Relaxed point defects in AgAl2CuTe4 (I-4)

Each is one defect in a periodic cell, named by the atoms that it adds and removes. Nearby atoms may have rearranged, and its site needn't be the most stable one. Unless it was free, the lattice is the bulk crystal's, which may come from another functional.

One interstitial H atom (Ag6Al12Cu6HTe24, charge +1), loosely relaxed in r2SCAN:
49
Lattice="3.0937 -9.281 -6.0614 3.0937 9.281 -6.0614 9.281 -3.0937 6.0614" pbc="T T T"
Cu 6.183 -3.071 -9.085
Al 9.278 -0.01 -9.09
Te 7.659 1.508 -7.656
Te 7.63 -4.641 -7.608
Te 4.721 -1.516 -7.622
Te 10.901 -1.515 -7.647
Te 4.731 4.657 -7.643
Al 6.17 -6.196 -6.053
Al 6.186 0.025 -6.076
Ag 9.26 3.093 -6.076
Al 6.172 6.19 -6.061
Ag 9.299 -3.077 -6.043
Ag 3.118 3.12 -6.038
Te 7.689 -7.651 -4.466
Te 4.666 -4.729 -4.478
Te 7.636 -1.501 -4.482
Te 13.89 -1.479 -4.482
Te 4.667 1.455 -4.466
Te 10.886 1.486 -4.515
Te 7.702 4.728 -4.486
Te 4.674 7.654 -4.477
Te 10.865 -4.697 -4.442
Cu 9.551 -0.323 -3.313
Al 6.076 3.203 -3.105
Cu 3.092 -6.199 -3.047
Cu 9.28 -6.193 -3.027
Al 6.16 -3.133 -3.003
Al 12.414 -3.096 -3.01
Cu 3.064 -0.004 -3.032
Al 12.395 3.074 -3.002
H 8.669 0.956 -2.523
Te 10.749 -7.771 -1.58
Te 7.811 -4.615 -1.581
Te 4.536 -1.601 -1.599
Te 1.62 1.579 -1.581
Te 10.749 4.599 -1.603
Te 10.802 -1.625 -1.519
Te 7.589 1.762 -1.374
Al 9.299 -9.305 -0.018
Ag 12.369 -6.192 0.005
Al 9.268 -3.128 0.019
Ag 12.374 6.176 -0.007
Ag 6.103 -0.116 0.077
Al 9.367 3.182 0.098
Te 10.783 -4.585 1.594
Te 7.79 -1.641 1.6
Te 10.803 1.616 1.615
Cu 6.176 -3.083 3.029
Al 9.276 -0.002 3.056

One interstitial H atom (Ag6Al12Cu6HTe24, atomic moments summing to 0.5 μB), loosely relaxed in r2SCAN:
49
Lattice="3.0937 -9.281 -6.0614 3.0937 9.281 -6.0614 9.281 -3.0937 6.0614" pbc="T T T"
Cu 6.134 -3.039 -9.125
Al 9.261 0 -9.071
Cu 6.182 3.074 -9.098
Te 10.92 -1.509 -7.665
Te 7.557 -4.584 -7.64
Te 4.723 -1.508 -7.615
Te 7.635 1.497 -7.625
Te 4.724 4.661 -7.646
Al 6.176 -6.181 -6.06
Ag 9.297 -3.089 -6.084
Al 6.177 6.18 -6.06
Al 6.176 0.01 -6.029
Ag 3.113 3.113 -6.037
Ag 9.253 3.081 -6.048
Te 10.928 1.454 -4.568
Te 4.665 -4.735 -4.468
Te 7.669 -1.506 -4.482
Te 13.904 -1.486 -4.49
Te 7.675 4.714 -4.47
Te 4.675 7.666 -4.49
Te 7.661 -7.648 -4.442
Te 10.857 -4.649 -4.42
Te 4.664 1.48 -4.447
Cu 9.566 -0.281 -3.271
Cu 9.274 -6.174 -3.032
Al 6.18 -3.123 -3.023
Al 12.416 -3.086 -2.994
Cu 3.073 -0.003 -3.035
Al 12.374 3.054 -3.029
Al 6.075 3.201 -3.008
H 8.975 0.855 -2.402
Te 10.782 -7.774 -1.632
Te 7.798 -4.618 -1.569
Te 4.539 -1.614 -1.605
Te 1.623 1.586 -1.587
Te 10.726 4.565 -1.611
Te 10.817 -1.63 -1.531
Te 7.449 1.82 -1.289
Al 9.344 -9.294 -0.051
Ag 12.372 -6.208 -0.001
Al 9.294 -3.131 0
Al 9.232 3.174 0.049
Ag 12.357 6.162 -0.037
Ag 6.071 -0.143 0.115
Te 10.775 1.655 1.545
Te 10.788 -4.596 1.594
Te 7.812 -1.651 1.585
Cu 6.186 -3.099 3.01
Al 9.314 0.009 3.003

One interstitial H atom (Ag12Al24Cu12HTe48, charge -1), relaxed in r2SCAN:
97
Lattice="-9.281 -9.281 -6.0614 9.281 -9.281 -6.0614 6.1874 -6.1874 12.1227" pbc="T T T"
Te -1.591 -16.96 -10.575
Cu -0.027 -15.448 -9.156
Te 1.406 -17.08 -7.72
Te -1.475 -13.875 -7.664
Te 4.644 -13.947 -7.704
Ag -3.096 -15.461 -6.076
Ag 2.999 -15.521 -6.13
Al 0 -12.367 -6.079
Al 5.964 -12.805 -5.698
H 5.123 -13.985 -4.645
Te 1.501 -20.021 -4.481
Te 4.627 -17.107 -4.525
Te -4.685 -13.837 -4.496
Te 1.511 -13.823 -4.488
Te 8.044 -13.794 -4.485
Te -1.516 -10.897 -4.499
Te -7.668 -10.844 -4.537
Te 1.497 -7.657 -4.5
Te -4.682 -7.642 -4.522
Te 4.647 -10.895 -4.428
Al 5.957 -15.032 -3.488
Cu -3.093 -12.368 -3.051
Al -6.17 -9.258 -3.063
Cu -3.104 -6.173 -3.079
Cu 3.104 -6.189 -3.065
Cu 3.082 -18.558 -3.018
Al 0.002 -15.447 -3.041
Cu 3.01 -12.297 -2.975
Cu 9.465 -12.293 -2.965
Al -0.032 -9.252 -3.043
Al 6.194 -9.288 -3.036
Te 7.649 -16.79 -1.746
Te 4.569 -20.136 -1.582
Te 1.613 -16.959 -1.583
Te -1.64 -13.959 -1.591
Te 4.512 -13.869 -1.569
Te -4.564 -10.783 -1.606
Te 7.828 -10.804 -1.59
Te -1.658 -7.752 -1.603
Te 4.562 -7.772 -1.595
Te 1.643 -4.572 -1.644
Te 1.55 -10.736 -1.541
Ag 6.255 -18.473 -0.097
Al 9.21 -15.515 -0.09
Ag 0.104 -6.259 -0.102
Al 3.102 -15.448 -0.019
Ag -6.132 -12.357 0.05
Ag -0.048 -12.372 0.028
Ag 6.2 -12.368 0.016
Al -3.12 -9.269 -0.012
Al 3.093 -9.264 0.004
Al 9.273 -9.283 -0.014
Al 3.094 -3.094 -0.027
Te 7.748 -20.165 1.531
Te 10.752 -16.928 1.539
Te 4.602 -16.935 1.556
Te 1.581 -13.993 1.577
Te 7.782 -14.008 1.567
Te -1.619 -10.728 1.592
Te 4.594 -10.744 1.584
Te 1.597 -7.823 1.61
Te 7.777 -7.798 1.573
Al 3.091 -18.552 3.004
Al 9.274 -18.559 2.994
Cu -0.017 -15.46 3.012
Cu 6.181 -15.455 3.012
Al -3.107 -12.375 3.028
Al 3.065 -12.352 3.027
Al 9.285 -12.392 3.013
Cu 6.196 -9.275 3.019
Al 3.102 -6.176 3.03
Cu 12.394 -15.57 3.068
Cu -0.115 -9.18 3.076
Te 1.416 -10.842 4.443
Te 1.468 -17.049 4.451
Te 7.652 -17.049 4.457
Te -1.503 -13.9 4.479
Te 4.707 -13.86 4.458
Te 10.914 -13.902 4.453
Te 7.666 -10.87 4.461
Te 4.719 -7.702 4.47
Te 1.536 -4.686 4.535
Ag 3.091 -15.462 6.029
Ag 9.288 -15.482 6.049
Al -0.025 -12.371 6.031
Al 6.179 -12.359 6.047
Al 12.374 -12.386 6.034
Ag 3.066 -9.29 6.043
Ag 9.265 -9.265 6.062
Al 6.18 -6.192 6.062
Te 4.679 -10.89 7.625
Te 10.875 -10.904 7.615
Te 7.662 -7.663 7.656
Te 4.677 -4.754 7.678
Al 6.101 -9.23 9.146
Te 4.375 -7.951 10.646
Ag 6.07 -6.279 11.995
